Relaxed point defects in ScTi2N (Cmmm)

Each is one defect in a periodic cell, named by the atoms that it adds and removes. Nearby atoms may have rearranged, and its site needn't be the most stable one. Unless it was free, the lattice is the bulk crystal's, which may come from another functional.

One N vacancy (N11Sc12Ti24), relaxed in r2SCAN:
47
Lattice="-9.1758 0 3.0389 4.5879 -8.6748 0 6.8819 4.3374 6.0779" pbc="T T T"
Ti 2.294 -7.302 1.519
Ti -0.009 -5.714 1.521
Ti 4.597 -5.717 1.515
Ti 0.009 -2.961 1.518
Ti -2.294 -1.373 1.52
Ti 2.296 -1.385 1.545
Sc -6.882 -4.328 3.039
N -4.588 -4.337 3.039
Sc -2.293 -4.347 3.038
N -0.002 -4.338 3.041
Sc 2.292 -4.34 3.036
N 4.585 -4.338 3.033
Sc 6.878 -4.34 3.036
Sc -4.574 0.001 3.04
N -2.28 0 3.044
Sc 0.015 -0.001 3.019
N 2.298 -0.001 3.059
Ti 4.585 -2.963 4.548
Ti -2.293 -7.292 4.584
Ti -0.013 -5.719 4.556
Ti 4.587 -5.712 4.55
Ti -4.598 -2.96 4.555
Ti -0.003 -2.968 4.558
Ti -2.289 -1.373 4.561
Ti 2.297 -1.374 4.569
Ti 6.885 -1.37 4.559
Ti -2.29 1.375 4.561
Ti 2.295 1.375 4.567
Ti 4.584 2.962 4.556
N -0.007 -4.338 6.075
Sc 2.297 -4.341 6.097
N 4.584 -4.336 6.058
Sc 6.867 -4.336 6.098
N 9.162 -4.338 6.073
Sc 11.455 -4.339 6.077
Sc -4.591 0.003 6.059
N -2.287 0 6.081
Sc 0.004 0.003 6.081
N 2.297 0.001 6.084
Sc 4.59 0.002 6.081
N 6.883 0.001 6.076
Ti -0.005 -2.964 7.595
Ti 4.586 -2.952 7.572
Ti 2.304 -1.377 7.601
Ti -2.281 1.382 7.599
Ti 2.285 1.379 7.602
Ti -0.001 2.955 7.572

One interstitial He atom (HeN12Sc12Ti24), relaxed in r2SCAN with the lattice free:
49
Lattice="-9.2167 -0.0076 0 -4.6013 8.667 0 4.6084 0.0038 -9.1351" pbc="T T T"
Ti 2.312 1.369 -7.677
Ti -0.07 2.979 -7.698
Ti -2.318 1.369 -7.627
Ti -4.591 2.98 -7.634
Ti -4.596 5.729 -7.636
Ti -0.007 5.708 -7.625
Ti -6.925 7.293 -7.637
Ti -2.294 7.317 -7.629
Sc -4.617 0.003 -6.107
N -2.321 0 -6.107
N 2.285 0.032 -6.107
He 1.782 2.449 -6.107
N -4.593 4.344 -6.107
N 0.022 4.286 -6.107
Sc -2.295 4.351 -6.107
Sc -6.883 4.499 -6.107
Sc -4.639 8.572 -6.107
Ti -2.318 1.369 -4.586
Ti -4.591 2.98 -4.579
Ti -9.223 5.7 -4.588
Ti -4.596 5.729 -4.577
Ti -6.925 7.293 -4.576
Ti -2.294 7.317 -4.585
Ti -6.905 1.362 -4.536
Ti -0.07 2.979 -4.515
Sc -4.618 0.008 -3.061
N -2.318 0.004 -3.059
Sc -0.01 0.016 -3.071
Sc -6.922 4.337 -3.073
N -4.613 4.352 -3.063
Sc -2.314 4.357 -3.053
N -6.92 0.005 -3.04
N -9.23 4.345 -3.042
Ti -2.313 1.389 -1.556
Ti -4.62 2.975 -1.556
Ti -6.921 1.385 -1.522
Ti -9.228 2.971 -1.522
Ti -9.225 5.721 -1.536
Ti -4.616 5.724 -1.542
Ti -11.529 7.299 -1.536
Ti -6.92 7.303 -1.542
N -6.926 0 -0.019
Sc -4.618 0.012 -0.007
N -2.311 0.009 -0.039
Sc -0.01 0.012 -0.017
N -9.221 4.349 -0.015
N -4.621 4.348 -0.036
Sc -2.314 4.341 -0.005
Sc -6.922 4.353 -0.026

One interstitial Ni atom (N16NiSc16Ti32, net moment 4.4 μB), relaxed in r2SCAN with the lattice free:
65
Lattice="0 8.7909 -6.1027 0 -8.791 -6.1027 -9.1429 0 6.1027" pbc="T T T"
Sc -0.004 0.037 -9.158
N -0.004 4.379 -9.158
Sc -4.575 -0.01 -9.121
N -2.29 0.002 -9.143
Ti -2.219 -1.428 -7.653
Ti -2.33 1.337 -7.59
Ti -0.028 3.006 -7.628
Ti -0.041 5.766 -7.634
N -4.575 -4.376 -6.107
Sc -2.264 -4.378 -6.107
Sc -4.575 -0.51 -6.107
N -6.93 -0.098 -6.107
N -2.22 -0.098 -6.107
Ni -4.575 1.68 -6.107
Sc -2.327 4.385 -6.107
N -0.039 4.389 -6.107
Ti -2.296 -7.381 -4.562
Ti -4.575 -5.757 -4.606
Ti -4.575 -2.993 -4.598
Ti -6.931 -1.428 -4.561
Ti -2.219 -1.428 -4.561
Ti -6.82 1.337 -4.624
Ti -2.33 1.337 -4.624
Ti -0.028 3.006 -4.586
Ti -4.575 5.848 -4.571
Ti -0.041 5.766 -4.579
Ti -2.292 7.44 -4.587
Ti -4.575 3.15 -4.449
Sc -6.876 -4.373 -3.077
Sc -2.274 -4.373 -3.077
N -4.575 -4.307 -3.121
N -6.86 0.002 -3.07
Sc -4.575 -0.01 -3.093
N -2.29 0.002 -3.07
Sc -0.004 0.037 -3.056
N -0.004 4.379 -3.056
Sc -6.876 4.418 -3.034
Sc -2.274 4.418 -3.034
N -4.575 4.484 -2.99
Ti -4.575 -5.641 -1.662
Ti -6.931 7.363 -1.551
Ti -6.82 -7.454 -1.487
Ti -9.122 -5.785 -1.525
Ti -9.109 -3.025 -1.532
Ti -4.575 -2.943 -1.54
Ti -6.858 -1.351 -1.524
Ti -2.292 -1.351 -1.524
Ti -6.854 1.41 -1.549
Ti -2.296 1.41 -1.549
Ti -4.575 3.034 -1.505
Ti -4.575 5.798 -1.514
N -9.111 -4.402 -0.004
Sc -6.823 -4.406 -0.004
N -4.575 -4.298 -0.004
Sc -9.109 0.02 -0.004
N -6.848 0.037 -0.004
Sc -4.575 0.03 -0.004
N -2.302 0.037 -0.004
Sc -0.041 0.02 -0.004
Sc -6.886 4.413 -0.004
Ti -9.122 -5.785 1.517
Ti -9.109 -3.025 1.523
Ti -6.858 -1.351 1.516
Ti -6.854 1.41 1.541
N -6.86 0.002 3.062

One interstitial C atom (CN16Sc16Ti32, net moment 1.3 μB), relaxed in r2SCAN with the lattice free:
65
Lattice="-0.0327 8.6901 -6.0792 0.0327 -8.6901 -6.0793 -9.2106 0.0343 6.0792" pbc="T T T"
N -2.292 0.007 -9.118
Ti 0.021 -5.7 -7.605
Ti 0.005 -2.958 -7.619
Ti -2.295 -1.377 -7.62
Ti -2.292 1.391 -7.565
Ti -0.037 5.73 -7.591
Sc 0.024 -8.664 -6.083
Sc -2.299 -4.337 -6.083
N -0.011 -4.324 -6.083
N -2.2 -0.106 -6.083
N -6.897 0.069 -6.083
Sc -4.575 0.079 -6.083
C -3.467 2.203 -6.083
Sc -2.358 4.328 -6.083
N -0.036 4.338 -6.083
Ti -2.279 -7.296 -4.554
Ti -4.589 -5.678 -4.554
Ti 0.021 -5.7 -4.562
Ti -4.605 -2.927 -4.574
Ti -6.896 -1.323 -4.576
Ti -6.95 1.423 -4.56
Ti -2.292 1.391 -4.602
Ti -4.641 3.016 -4.602
Ti -0.037 5.73 -4.576
Ti -2.328 7.334 -4.574
Ti 0.005 -2.958 -4.548
Ti -2.295 -1.377 -4.547
Ti -4.638 5.784 -4.547
Sc -6.911 -4.284 -3.053
Sc -9.2 0.035 -3.053
Sc -4.566 -8.652 -3.047
N -4.608 -4.29 -3.039
Sc -2.302 -4.321 -3.047
N 0.004 -4.331 -3.039
N -6.905 0.048 -3.049
Sc -4.599 0.038 -3.04
N -2.292 0.007 -3.048
Sc -6.943 4.407 -3.035
N -4.641 4.4 -3.048
Sc -2.335 4.369 -3.04
N -0.029 4.359 -3.049
Ti -6.918 -7.267 -1.527
Ti -4.609 -5.674 -1.485
Ti -4.605 -2.907 -1.541
Ti -2.296 -1.356 -1.513
Ti -6.905 -1.325 -1.54
Ti -6.921 1.417 -1.525
Ti -2.312 1.394 -1.533
Ti -9.194 3.018 -1.527
Ti -4.622 3.012 -1.533
Ti -4.638 5.763 -1.513
Ti -6.929 7.367 -1.512
Sc -6.946 -4.263 -0.004
N -4.701 -4.177 -0.004
Sc -9.165 0.014 -0.004
N -6.89 0.041 -0.004
N -2.302 0.032 -0.004
Sc -4.602 0.054 -0.004
Sc -6.924 4.381 -0.004
N -4.631 4.375 -0.004
Ti -6.905 -1.325 1.531
Ti -6.921 1.417 1.517
Ti -9.194 3.018 1.519
Sc -9.2 0.035 3.044
N -6.905 0.048 3.04

One interstitial F atom (FN16Sc16Ti32, net moment 2.7 μB), relaxed in r2SCAN with the lattice free:
65
Lattice="0.0083 8.6752 -6.0839 -0.0083 -8.6752 -6.0839 -9.2037 -0.0086 6.0839" pbc="T T T"
N -2.309 0.007 -9.132
Sc -0.016 0.002 -9.125
Ti -0.021 -5.701 -7.613
Ti -0.005 -2.954 -7.607
Ti -2.308 -1.366 -7.607
Ti -2.293 1.382 -7.613
Ti 0 5.721 -7.61
Sc -0.02 -8.655 -6.088
N -4.609 -4.323 -6.088
Sc -2.312 -4.33 -6.088
N -0.015 -4.329 -6.088
N -6.947 -0.041 -6.088
Sc -4.594 0.014 -6.088
N -2.299 0.009 -6.088
Sc -0.001 0.01 -6.088
F -5.754 2.174 -6.088
Sc -2.293 4.336 -6.088
N 0.003 4.348 -6.088
Ti -2.323 -7.292 -4.568
Ti -4.611 -5.698 -4.577
Ti -0.021 -5.701 -4.564
Ti -0.005 -2.954 -4.569
Ti -4.61 -2.945 -4.571
Ti -6.914 -1.372 -4.563
Ti -2.308 -1.366 -4.569
Ti -2.293 1.382 -4.564
Ti -4.595 5.719 -4.563
Ti 0 5.721 -4.566
Ti -2.297 7.31 -4.566
Ti -6.953 1.363 -4.526
Ti -4.556 2.985 -4.526
N -4.596 -4.326 -3.061
Sc -2.297 -4.321 -3.051
Sc -0.016 0.002 -3.051
Sc -4.617 -8.667 -3.044
Sc -6.908 -4.337 -3.044
N -0.004 -4.327 -3.044
N -6.92 -0.002 -3.031
Sc -4.608 0.009 -3.048
N -2.309 0.007 -3.044
Sc -6.9 4.339 -3.048
N -4.588 4.349 -3.031
N 0.004 4.349 -3.049
Sc -2.289 4.354 -3.041
Ti -6.961 -7.313 -1.566
Ti -4.564 -5.691 -1.566
Ti -4.603 -2.956 -1.529
Ti -6.907 -1.383 -1.521
Ti -2.305 -1.365 -1.526
Ti -6.905 1.37 -1.515
Ti -2.315 1.383 -1.524
Ti -9.194 2.964 -1.524
Ti -4.603 2.978 -1.515
Ti -4.602 5.73 -1.521
Ti -6.906 7.303 -1.529
Sc -6.923 -4.342 -0.004
N -4.569 -4.287 -0.004
N -6.908 -0.005 -0.004
Sc -4.607 0.009 -0.004
N -2.308 0.008 -0.004
Sc -6.902 4.338 -0.004
Ti -6.907 -1.383 1.513
Ti -6.905 1.37 1.507
Ti -9.194 2.964 1.516
N -6.92 -0.002 3.023

One interstitial O atom (N16OSc16Ti32, net moment 2 μB), relaxed in r2SCAN with the lattice free:
65
Lattice="-0.0145 8.6685 -6.0719 0.0145 -8.6685 -6.0719 -9.2053 0.0151 6.0719" pbc="T T T"
Sc -4.58 0 -9.115
N -2.283 0.006 -9.116
Ti 0.006 -5.714 -7.575
Ti -2.285 -1.368 -7.603
Ti -2.285 1.376 -7.594
N -4.594 -4.318 -6.076
Sc -2.306 -4.321 -6.076
N -0.05 -4.246 -6.076
N -6.819 -0.072 -6.076
Sc -4.563 0.003 -6.076
N -2.275 0 -6.076
N -4.592 4.331 -6.076
Sc -2.284 4.337 -6.076
Ti -2.297 -7.282 -4.554
Ti -4.583 -5.694 -4.558
Ti 0.006 -5.714 -4.577
Ti -6.875 1.395 -4.577
Ti -2.285 1.376 -4.558
Ti -4.572 2.963 -4.554
Ti -4.608 5.712 -4.568
Ti -2.29 7.307 -4.568
Ti -4.584 -2.95 -4.55
Ti -6.891 -1.367 -4.55
Ti -2.285 -1.368 -4.55
N -9.194 -4.318 -3.035
Sc -6.887 -4.327 -3.038
N -4.586 -4.325 -3.036
Sc -2.289 -4.318 -3.037
Sc -9.187 0.023 -3.042
N -6.88 0.015 -3.046
Sc -4.58 0 -3.037
N -2.283 0.006 -3.036
Sc -6.901 4.342 -3.042
N -4.601 4.344 -3.044
Sc -2.304 4.35 -3.043
Ti -6.86 -7.273 -1.503
Ti -4.557 -5.705 -1.526
Ti -4.593 -2.957 -1.513
Ti -9.183 -2.937 -1.53
Ti -6.887 -1.368 -1.52
Ti -2.276 -1.362 -1.513
Ti -6.893 1.38 -1.524
Ti -2.312 1.387 -1.526
Ti -9.196 2.985 -1.524
Ti -4.598 2.974 -1.522
Ti -9.202 5.733 -1.52
Ti -4.599 5.719 -1.531
Ti -6.906 7.302 -1.53
Sc -9.168 -8.54 -0.004
O -8.03 -6.486 -0.004
Sc -6.892 -4.432 -0.004
Sc -9.187 0.026 -0.004
N -6.89 0.013 -0.004
Sc -4.6 0.013 -0.004
N -2.291 0.019 -0.004
Sc -6.901 4.34 -0.004
N -9.199 4.352 -0.004
Ti -9.183 -2.937 1.522
Ti -6.887 -1.368 1.511
Ti -6.893 1.38 1.516
Ti -9.196 2.985 1.516
Ti -9.202 5.733 1.511
N -9.194 -4.318 3.026
Sc -9.187 0.023 3.034
N -6.88 0.015 3.037

One interstitial S atom (N16SSc16Ti32), relaxed in r2SCAN with the lattice free:
65
Lattice="-0.053 8.7224 -6.103 0.053 -8.7224 -6.103 -9.2538 0.0553 6.103" pbc="T T T"
N -2.276 -0.025 -9.196
Ti -2.271 -1.397 -7.651
Ti -2.16 1.322 -7.703
Ti 0.02 -5.741 -7.643
Ti -0.042 5.747 -7.625
Sc -2.291 -4.351 -6.107
N 0.003 -4.365 -6.107
N -4.609 -4.311 -6.107
Sc -4.602 -0.068 -6.107
N -2.162 -0.139 -6.107
N -6.927 0.068 -6.107
S -3.483 2.212 -6.107
N -0.039 4.355 -6.107
Sc -2.365 4.491 -6.107
Ti -2.27 -7.339 -4.594
Ti -4.59 -5.683 -4.594
Ti 0.02 -5.741 -4.572
Ti -4.606 -2.923 -4.598
Ti -2.271 -1.397 -4.564
Ti -6.925 -1.324 -4.59
Ti -6.989 1.417 -4.575
Ti -0.042 5.747 -4.59
Ti -4.695 5.82 -4.564
Ti -2.36 7.346 -4.598
Ti -2.16 1.322 -4.511
Ti -4.806 3.101 -4.511
Sc -4.557 -8.681 -3.052
N 0.012 -4.355 -3.055
Sc -6.95 -4.262 -3.077
N -4.637 -4.275 -3.093
Sc -2.303 -4.34 -3.052
Sc -9.216 0.018 -3.077
Sc -4.61 0.041 -3.06
N -6.925 0.056 -3.057
Sc -2.356 4.382 -3.06
N -0.041 4.367 -3.057
N -2.276 -0.025 -3.018
N -4.69 4.448 -3.018
Sc -7.003 4.461 -3.034
Ti -4.753 -5.622 -1.6
Ti -6.936 -7.306 -1.536
Ti -9.233 -2.94 -1.54
Ti -4.643 -2.902 -1.548
Ti -2.307 -1.377 -1.513
Ti -6.934 -1.304 -1.54
Ti -6.933 1.441 -1.54
Ti -2.323 1.383 -1.517
Ti -4.643 3.04 -1.517
Ti -9.231 3.062 -1.536
Ti -4.659 5.8 -1.513
Ti -6.978 7.399 -1.522
Sc -6.978 -4.256 -0.004
N -4.751 -4.161 -0.004
Sc -9.189 0.012 -0.004
N -2.304 0.012 -0.004
N -6.916 0.066 -0.004
Sc -4.622 0.051 -0.004
Sc -6.969 4.423 -0.004
Ti -9.233 -2.94 1.532
Ti -6.934 -1.304 1.532
Ti -6.933 1.441 1.531
Ti -9.231 3.062 1.528
N -6.925 0.056 3.048
Sc -9.217 0.018 3.069
Sc -9.251 0.056 6.099

One interstitial B atom (BN16Sc16Ti32, net moment 1.6 μB), relaxed in r2SCAN with the lattice free:
65
Lattice="-0.0335 8.7009 -6.0924 0.0335 -8.7009 -6.0924 -9.2051 0.0351 6.0924" pbc="T T T"
N -2.287 -0.018 -9.155
Ti 0.01 -2.974 -7.632
Ti -2.283 -1.384 -7.632
Ti -2.247 1.364 -7.64
Ti -0.03 5.731 -7.611
Sc -2.287 -4.349 -6.097
N -0.001 -4.343 -6.097
N -2.21 -0.094 -6.097
Sc -4.566 0.013 -6.097
N -6.881 0.054 -6.097
B -3.46 2.199 -6.097
N -0.039 4.343 -6.097
Sc -2.354 4.384 -6.097
Ti -2.274 -7.312 -4.575
Ti -4.579 -5.693 -4.575
Ti 0.01 -2.974 -4.561
Ti -4.597 -2.937 -4.587
Ti -2.283 -1.384 -4.561
Ti -6.89 -1.334 -4.582
Ti -6.936 1.409 -4.57
Ti -2.247 1.364 -4.553
Ti -4.672 3.033 -4.553
Ti -0.03 5.731 -4.582
Ti -4.637 5.781 -4.561
Ti -2.323 7.334 -4.587
Sc -4.56 -8.662 -3.053
Sc -6.906 -4.294 -3.065
N -4.6 -4.286 -3.063
Sc -2.293 -4.342 -3.053
Sc -9.185 0.025 -3.065
N -6.896 0.04 -3.052
N -0.024 4.357 -3.052
N 0.009 -4.344 -3.048
Sc -4.593 0.039 -3.047
N -2.287 -0.018 -3.038
Sc -6.94 4.407 -3.036
N -4.633 4.415 -3.038
Sc -2.327 4.359 -3.047
Ti -6.902 -7.292 -1.531
Ti -9.182 -5.685 -1.531
Ti -4.639 -5.667 -1.547
Ti -4.604 -2.92 -1.539
Ti -2.289 -1.367 -1.514
Ti -6.896 -1.33 -1.54
Ti -6.91 1.416 -1.531
Ti -2.308 1.389 -1.526
Ti -9.189 3.023 -1.531
Ti -4.612 3.008 -1.526
Ti -4.631 5.764 -1.514
Ti -6.924 7.367 -1.519
Sc -9.164 -8.647 -0.004
Sc -6.932 -4.273 -0.004
N -4.676 -4.21 -0.004
Sc -9.16 0.004 -0.004
N -6.885 0.039 -0.004
Sc -4.599 0.045 -0.004
N -2.294 0.017 -0.004
Sc -6.928 4.378 -0.004
N -4.626 4.38 -0.004
Ti -9.182 -5.685 1.522
Ti -6.896 -1.33 1.531
Ti -6.91 1.416 1.522
Ti -9.189 3.023 1.523
N -6.896 0.04 3.044
Sc -9.185 0.025 3.056

One interstitial H atom (HN16Sc16Ti32, net moment 3.2 μB), relaxed in r2SCAN with the lattice free:
65
Lattice="0.003 8.6755 -6.0749 -0.003 -8.6755 -6.0749 -9.1791 -0.0031 6.0749" pbc="T T T"
N -2.293 -0.003 -9.138
Ti -2.292 -1.377 -7.618
Ti -2.294 1.372 -7.621
Ti 0.001 2.96 -7.62
Sc -2.291 -4.342 -6.1
N -6.885 -0.002 -6.103
Sc -4.589 0 -6.096
N -2.293 -0.001 -6.1
Sc 0 0.001 -6.1
Sc -2.288 4.333 -6.101
Ti -2.297 -7.303 -4.58
Ti -4.586 -5.715 -4.581
Ti -0.002 -5.715 -4.581
Ti -4.587 -2.964 -4.581
Ti -6.884 -1.379 -4.585
Ti -2.293 -1.379 -4.582
Ti -6.88 1.366 -4.583
Ti -2.289 1.373 -4.581
Ti -4.587 2.964 -4.583
Ti -4.582 5.709 -4.585
Ti -2.289 7.298 -4.583
Sc -6.882 -4.347 -3.063
N -4.588 -4.341 -3.063
Sc -2.293 -4.342 -3.063
Sc -9.177 0.002 -3.063
N -6.894 -0.026 -3.063
Sc -4.584 -0.02 -3.063
N -2.294 -0.002 -3.063
H -5.733 2.165 -3.063
Sc -2.29 4.329 -3.063
Sc -6.883 4.351 -3.063
N -4.572 4.356 -3.063
Ti -6.887 -7.305 -1.544
Ti -9.175 -5.717 -1.546
Ti -4.586 -5.715 -1.544
Ti -9.178 -2.968 -1.543
Ti -4.587 -2.964 -1.544
Ti -6.884 -1.379 -1.541
Ti -2.293 -1.379 -1.544
Ti -6.88 1.366 -1.542
Ti -2.289 1.373 -1.545
Ti -4.587 2.964 -1.542
Ti -9.173 5.709 -1.544
Ti -4.582 5.709 -1.541
Ti -6.879 7.295 -1.544
N -9.176 -4.344 -0.025
Sc -6.88 -4.345 -0.021
N -4.584 -4.343 -0.028
N -6.885 -0.002 -0.023
Sc -4.589 0 -0.03
N -2.293 -0.001 -0.025
Sc 0 0.001 -0.026
N -9.173 4.331 -0.025
Sc -6.877 4.33 -0.03
N -4.581 4.332 -0.023
Ti -9.176 -2.966 1.493
Ti -6.882 -1.381 1.494
Ti -6.884 1.371 1.493
Ti -9.172 2.959 1.495
Ti -9.175 5.708 1.492
N -9.176 -4.343 3.012
Sc -9.177 -0.003 3.012
N -6.881 -0.004 3.012
Sc -4.587 0.002 3.012
N -9.173 4.334 3.012

One interstitial Zn atom (N16Sc16Ti32Zn, net moment 2.2 μB), relaxed in r2SCAN with the lattice free:
65
Lattice="0 8.8019 -6.1101 0 -8.8019 -6.1101 -9.1563 0 6.1101" pbc="T T T"
N -2.292 0.007 -9.167
Sc -0.004 0.045 -9.169
N -0.004 4.389 -9.169
Sc -4.582 -0.009 -9.13
Ti -2.222 -1.417 -7.666
Ti -2.309 1.348 -7.629
Ti -0.018 3.016 -7.638
Ti -0.036 5.776 -7.643
Sc -0.019 -8.772 -6.114
Sc -2.271 -4.385 -6.114
Sc -4.582 -0.69 -6.114
N -6.898 -0.074 -6.114
N -2.265 -0.074 -6.114
Zn -4.582 1.616 -6.114
Sc -2.324 4.401 -6.114
N -0.036 4.395 -6.114
Ti -2.301 -7.393 -4.578
Ti -4.582 -5.771 -4.613
Ti -4.582 -3.019 -4.596
Ti -6.941 -1.417 -4.563
Ti -2.222 -1.417 -4.563
Ti -6.855 1.348 -4.599
Ti -2.309 1.348 -4.599
Ti -0.018 3.016 -4.59
Ti -0.036 5.776 -4.586
Ti -4.582 5.862 -4.583
Ti -2.29 7.451 -4.595
Ti -4.582 3.191 -4.435
Sc -6.892 -4.383 -3.075
Sc -2.272 -4.383 -3.075
N -4.582 -4.316 -3.12
N -6.872 0.007 -3.062
Sc -4.582 -0.009 -3.099
N -2.292 0.007 -3.062
Sc -0.004 0.045 -3.059
N -0.004 4.389 -3.059
Sc -6.891 4.419 -3.043
Sc -2.272 4.419 -3.043
N -4.582 4.486 -2.998
Ti -4.582 -5.611 -1.683
Ti -6.941 7.385 -1.556
Ti -6.855 -7.454 -1.519
Ti -9.145 -5.786 -1.528
Ti -9.127 -3.026 -1.533
Ti -4.582 -2.94 -1.535
Ti -6.873 -1.351 -1.524
Ti -2.29 -1.351 -1.524
Ti -6.862 1.409 -1.541
Ti -2.301 1.409 -1.541
Ti -4.582 3.031 -1.505
Ti -4.582 5.783 -1.522
N -9.128 -4.406 -0.004
Sc -6.84 -4.401 -0.004
N -4.582 -4.295 -0.004
Sc -9.144 0.029 -0.004
N -6.866 0.035 -0.004
Sc -4.582 0.037 -0.004
N -2.297 0.035 -0.004
Sc -6.893 4.417 -0.004
N -4.582 4.404 -0.004
Ti -9.145 -5.786 1.52
Ti -9.127 -3.026 1.524
Ti -6.873 -1.351 1.515
Ti -6.862 1.409 1.532
N -6.872 0.007 3.054
